Relaxed structures from a DFT study of gaseous SiPhF3; name: trifluoro(phenyl)silane

They can include metastable forms and fragments. An ion may have rearranged or come apart. Learned potentials proposed many of the starting structures.

The neutral form of SiPhF3 (6 C, 3 F, 5 H and 1 Si atoms, singlet), relaxed in ωB97X-D3(BJ):
15
pbc="F F F"
Si -2.274 0.217 0.81
C 0.477 -0.32 1.072
C 1.787 -0.435 0.608
C 2.074 -0.189 -0.737
C 1.053 0.174 -1.618
C -0.258 0.29 -1.153
C -0.559 0.047 0.197
H 0.259 -0.522 2.125
H 2.587 -0.722 1.296
H 3.101 -0.283 -1.101
H 1.278 0.363 -2.671
H -1.055 0.567 -1.849
F -2.549 1.619 1.494
F -2.607 -0.881 1.901
F -3.314 0.075 -0.376

The cation of SiPhF3 (6 C, 3 F, 5 H and 1 Si atoms, charge +1, doublet), relaxed in ωB97X-D3(BJ):
15
pbc="F F F"
Si -2.357 0.232 0.837
C 0.45 -0.311 1.064
C 1.814 -0.437 0.582
C 2.12 -0.199 -0.75
C 1.084 0.163 -1.607
C -0.28 0.288 -1.12
C -0.602 0.061 0.217
H 0.261 -0.527 2.121
H 2.596 -0.725 1.292
H 3.145 -0.292 -1.118
H 1.281 0.361 -2.666
H -1.059 0.56 -1.841
F -2.55 1.647 1.481
F -2.6 -0.883 1.913
F -3.302 0.063 -0.404

The anion of SiPhF3 (6 C, 3 F, 5 H and 1 Si atoms, charge -1, doublet), relaxed in ωB97X-D3(BJ):
15
pbc="F F F"
Si -2.242 0.226 0.8
C 0.5 -0.387 1.07
C 1.791 -0.488 0.604
C 2.126 -0.19 -0.752
C 1.067 0.217 -1.618
C -0.232 0.324 -1.172
C -0.595 0.024 0.205
H 0.29 -0.633 2.118
H 2.581 -0.812 1.295
H 3.155 -0.271 -1.114
H 1.288 0.447 -2.668
H -1.013 0.634 -1.877
F -2.739 1.682 1.31
F -2.59 -0.679 2.089
F -3.387 -0.095 -0.291
